Relaxed surfaces of NiHfB2O6 (R-3)

Miller indices refer to the conventional cell with roughly a = 4.7 Å, c = 14.8 Å. A slab's termination, or an adsorbate's site, needn't be the most stable one. Unless it was free, the lattice is the bulk crystal's, which may come from another functional.

A (01-12) slab (12 B, 6 Hf, 6 Ni and 36 O atoms), relaxed in r2SCAN+U:
60
Lattice="4.7313 0 0 0 11.3719 0 0 0 27.8881" pbc="T T F"
O 3.605 2.925 8.764
O 3.605 8.611 8.764
B 0.162 2.875 9.132
B 0.162 8.561 9.132
O 0.98 4.003 9.343
O 0.98 9.689 9.343
O 0.773 1.686 9.548
O 0.773 7.372 9.548
Hf 2.376 2.819 10.31
Hf 2.376 8.505 10.31
Ni 0.026 5.636 10.379
Ni 0.026 11.322 10.379
O 3.038 0.93 11.013
O 3.038 6.616 11.013
O 3.936 3.935 11.237
O 3.936 9.621 11.236
O 0.993 0.432 12.131
B 2.372 0.395 12.103
O 1.352 3.326 12.14
O 0.993 6.118 12.131
B 2.372 6.081 12.103
O 1.352 9.012 12.139
B 4.711 3.349 12.211
B 4.711 9.035 12.211
O 4.049 2.7 13.233
O 3.059 5.585 13.184
O 4.049 8.385 13.233
O 3.059 11.271 13.184
Hf 0 0.875 13.944
Ni 2.366 3.717 13.944
Hf 0 6.56 13.944
Ni 2.366 9.403 13.944
O 1.672 1.85 14.705
O 0.683 4.735 14.655
O 1.672 7.536 14.705
O 0.683 10.421 14.655
B 0.021 4.086 15.677
O 3.379 4.109 15.749
B 0.021 9.772 15.677
O 3.379 9.795 15.749
O 3.739 1.317 15.757
B 2.36 1.354 15.785
B 2.36 7.04 15.785
O 3.739 7.003 15.757
O 0.795 3.5 16.652
O 0.795 9.186 16.652
O 1.693 0.819 16.875
O 1.693 6.505 16.875
Ni 4.705 1.798 17.509
Ni 4.705 7.484 17.509
Hf 2.355 4.616 17.578
Hf 2.355 10.302 17.578
O 3.958 0.063 18.34
O 3.958 5.749 18.34
O 3.752 3.432 18.545
O 3.752 9.118 18.545
B 4.569 4.56 18.756
B 4.569 10.246 18.756
O 1.127 4.51 19.124
O 1.127 10.196 19.124

A (0001) slab (16 B, 8 Hf, 8 Ni and 48 O atoms), relaxed in r2SCAN+U:
80
Lattice="4.7313 0 0 0 8.1948 0 0 0 34.9472" pbc="T T F"
Ni 4.702 8.163 8.079
O 0.802 1.552 8.589
O 2.921 8.073 8.646
O 3.413 2.56 8.697
B 0.019 2.72 8.663
O 1.001 6.715 8.681
B 2.378 6.798 8.713
O 0.656 3.886 8.817
O 3.157 5.726 8.793
Hf 2.379 1.501 10.008
Hf 4.719 5.343 9.99
O 1.401 0.012 11.176
O 4.057 1.179 11.19
O 4.076 6.991 11.226
B 0.025 8.175 11.239
O 1.649 2.919 11.297
B 2.344 4.116 11.319
O 3.717 4.069 11.283
O 1.673 5.303 11.272
Ni 4.716 2.717 12.52
Ni 2.382 6.846 12.452
O 3.07 0.184 13.715
O 0.986 1.342 13.724
B 2.362 1.363 13.701
O 3.034 2.563 13.736
O 0.697 4.275 13.738
B 0.005 5.467 13.698
O 3.359 5.458 13.728
O 0.688 6.662 13.727
Hf 2.369 4.11 14.984
Hf 4.728 8.183 14.976
O 4.057 1.531 16.227
O 1.379 2.746 16.228
O 4.032 3.916 16.236
O 1.684 5.633 16.24
O 3.74 6.838 16.236
O 1.668 8.018 16.229
B 0.002 2.73 16.258
B 2.363 6.831 16.265
Ni 2.368 1.369 17.466
Ni 4.729 5.46 17.481
O 0.682 1.196 18.708
O 3.065 2.913 18.712
O 0.987 4.083 18.719
B 2.363 4.099 18.689
O 3.039 5.298 18.721
O 0.698 7.006 18.719
B 0.002 8.193 18.682
O 3.357 8.186 18.711
Hf 4.728 2.719 19.963
Hf 2.369 6.841 19.971
O 1.678 0.167 21.221
B 2.361 1.362 21.249
O 3.738 1.371 21.22
O 1.669 2.554 21.21
O 4.062 4.266 21.211
B 0.004 5.466 21.247
O 1.38 5.487 21.223
O 4.027 6.645 21.233
Ni 2.381 4.112 22.428
Ni 4.715 8.178 22.495
B 0.022 2.713 23.628
O 0.693 1.526 23.675
O 3.38 2.76 23.664
O 0.716 3.91 23.65
B 2.341 6.849 23.708
O 3.021 8.033 23.721
O 3.04 5.65 23.757
O 0.965 6.817 23.771
Hf 4.718 5.329 24.94
Hf 2.378 1.486 24.957
O 1.709 2.943 26.13
B 4.719 0.031 26.234
O 3.94 1.103 26.154
O 1.364 0.114 26.266
B 2.347 4.109 26.284
O 3.684 4.269 26.251
O 4.176 6.951 26.301
O 1.563 5.277 26.358
Ni 2.395 6.861 26.868

A (10-14) slab (16 B, 8 Hf, 8 Ni and 48 O atoms), relaxed in r2SCAN+U:
80
Lattice="4.7313 0 0 0 14.7939 0 0 0 24.8946" pbc="T T F"
O 1.542 4.669 7.503
O 1.542 12.066 7.503
O 3.115 0.877 7.57
O 3.115 8.274 7.57
B 2.41 1.772 8.238
O 0.996 1.858 8.195
B 2.313 5.542 8.198
O 3.694 5.477 8.185
B 2.41 9.169 8.238
O 0.996 9.255 8.195
B 2.313 12.939 8.198
O 3.694 12.874 8.185
Ni 4.666 0.034 8.368
Hf 0.07 3.688 8.448
Ni 4.666 7.431 8.368
Hf 0.07 11.085 8.448
O 3.043 2.748 9.064
O 1.672 6.428 9.085
O 3.043 10.145 9.064
O 1.672 13.825 9.085
O 4.04 0.288 10.32
O 0.692 3.982 10.312
O 4.04 7.684 10.32
O 0.692 11.378 10.312
Hf 2.34 6.716 11.009
Hf 2.34 14.113 11.009
B 0.008 1.198 11.081
O 1.386 1.173 11.051
Ni 2.401 2.993 11.052
O 3.355 4.873 11.073
B 4.721 4.862 11.135
B 0.008 8.595 11.081
O 1.386 8.57 11.05
Ni 2.401 10.39 11.052
O 3.355 12.27 11.073
B 4.721 12.259 11.135
O 4.074 2.076 11.895
O 0.692 5.749 11.897
O 4.074 9.473 11.895
O 0.692 13.146 11.897
O 1.674 3.329 12.998
O 3.023 7.003 12.999
O 1.674 10.726 12.998
O 3.023 14.4 12.999
O 0.98 0.509 13.844
B 2.357 0.484 13.814
B 2.376 4.217 13.759
O 3.742 4.205 13.822
Ni 4.696 6.086 13.843
O 0.98 7.906 13.844
B 2.357 7.881 13.814
B 2.376 11.614 13.759
O 3.742 11.602 13.822
Ni 4.696 13.483 13.843
Hf 0.026 2.363 13.885
Hf 0.026 9.76 13.885
O 3.057 1.394 14.575
O 1.674 5.097 14.583
O 3.057 8.791 14.575
O 1.674 12.494 14.582
O 0.694 2.65 15.81
O 4.054 6.331 15.831
O 0.694 10.047 15.81
O 4.054 13.728 15.831
Hf 2.296 5.39 16.446
Hf 2.296 12.787 16.446
Ni 2.431 1.647 16.526
Ni 2.431 9.044 16.526
B 0.053 3.536 16.696
O 3.402 3.602 16.71
O 1.37 7.221 16.7
B 4.687 7.306 16.656
B 0.053 10.933 16.696
O 3.402 10.999 16.71
O 1.37 14.618 16.7
B 4.687 14.703 16.656
O 3.982 0.805 17.325
O 3.981 8.202 17.325
O 0.824 4.41 17.392
O 0.824 11.807 17.392

A (10-17) slab (24 B, 12 Hf, 12 Ni and 72 O atoms), relaxed in r2SCAN+U:
120
Lattice="4.7313 0 0 0 21.5661 0 0 0 26.529" pbc="T T F"
O 1.518 4.275 7.416
O 3.821 15.216 7.628
O 3.702 5.035 7.747
B 2.369 5.259 7.819
O 1.295 16.059 7.97
B 4.647 16.177 8.074
Ni 2.332 17.649 8.159
O 1.237 12.435 8.315
O 1.919 6.414 8.445
O 3.075 0.693 8.588
Hf 0.092 3.707 8.628
O 4.146 17.356 8.636
Hf 2.378 14.271 8.715
O 0.984 1.813 8.925
B 2.391 1.766 8.995
O 3.618 12.667 8.967
B 0.215 12.961 9.045
O 4.053 8.27 9.346
O 1.608 18.948 9.338
O 3.041 2.896 9.528
Ni 2.432 11.088 9.54
Ni 4.66 0.253 9.586
O 1.442 9.326 9.685
B 0.059 9.304 9.757
O 0.62 14.056 9.788
O 3.701 19.925 9.917
B 2.335 20.013 9.908
Hf 2.388 7.391 10.046
O 0.715 4.547 10.345
O 4.159 10.411 10.35
O 2.97 15.297 10.4
Hf 4.721 18.278 10.61
O 1.623 20.946 10.594
B 0.034 5.662 10.826
O 3.399 5.658 10.777
B 2.324 16.38 10.964
O 0.959 16.473 10.962
Ni 2.411 3.827 11.261
O 0.752 6.734 11.289
O 1.685 11.886 11.271
O 4.024 0.945 11.412
O 3.057 17.447 11.435
Ni 4.697 14.693 11.537
O 1.374 2.014 11.844
B 4.73 2.044 11.851
B 2.37 12.919 11.883
O 3.74 12.883 11.881
O 3.069 8.21 12.069
Hf 4.73 11.05 12.227
Hf 2.329 0.251 12.397
O 4.066 3.131 12.369
O 0.67 18.955 12.391
O 1.687 13.946 12.487
B 2.397 9.223 12.653
O 1.013 9.296 12.657
O 3.337 20.024 12.89
Ni 0.011 7.519 13.027
B 4.709 20.02 12.97
O 1.685 4.691 13.076
O 3.087 10.289 13.235
O 4.009 15.486 13.299
Ni 2.354 18.256 13.508
O 0.68 21.084 13.459
B 2.387 5.755 13.564
O 3.759 5.75 13.645
O 1.352 16.48 13.877
B 4.699 16.552 13.881
O 0.678 11.829 14.047
Hf 0.035 3.958 14.137
O 1.695 6.82 14.144
O 3.03 1.078 14.165
Hf 2.366 14.726 14.308
O 4.027 17.566 14.465
O 0.991 2.195 14.69
B 2.366 2.165 14.684
O 3.356 12.892 14.653
B 4.726 12.857 14.651
Ni 2.399 11.083 14.997
O 3.072 3.264 15.122
O 4.039 8.329 15.098
O 1.613 19.042 15.245
Ni 4.685 0.382 15.273
O 0.68 13.889 15.263
O 1.406 9.302 15.572
B 0.04 9.395 15.57
B 2.331 20.113 15.709
O 3.697 20.117 15.757
O 0.741 4.829 15.94
Hf 2.375 7.498 15.924
O 4.126 10.478 16.134
O 2.937 15.364 16.185
O 1.65 21.228 16.189
Hf 4.708 18.385 16.489
B 0.029 5.762 16.626
O 3.394 5.85 16.618
O 1.745 11.719 16.746
O 0.923 16.449 16.85
B 2.305 16.471 16.777
Ni 2.435 3.956 16.948
O 4.054 1.313 17.006
Ni 4.664 14.688 16.994
O 0.757 6.827 17.195
O 3.043 17.506 17.188
B 4.704 2.443 17.539
B 2.15 12.814 17.489
O 1.38 2.397 17.608
O 3.478 13.109 17.567
Hf 4.717 11.504 17.819
Hf 2.272 0.503 17.907
O 4.02 3.515 17.946
O 2.95 8.42 17.898
O 0.444 19.362 18.089
O 1.128 13.34 18.219
Ni 0.033 8.126 18.375
B 2.449 9.598 18.46
O 1.069 9.716 18.564
B 4.725 20.517 18.715
O 3.392 20.74 18.787
O 3.274 10.56 18.906
O 0.845 21.501 19.118
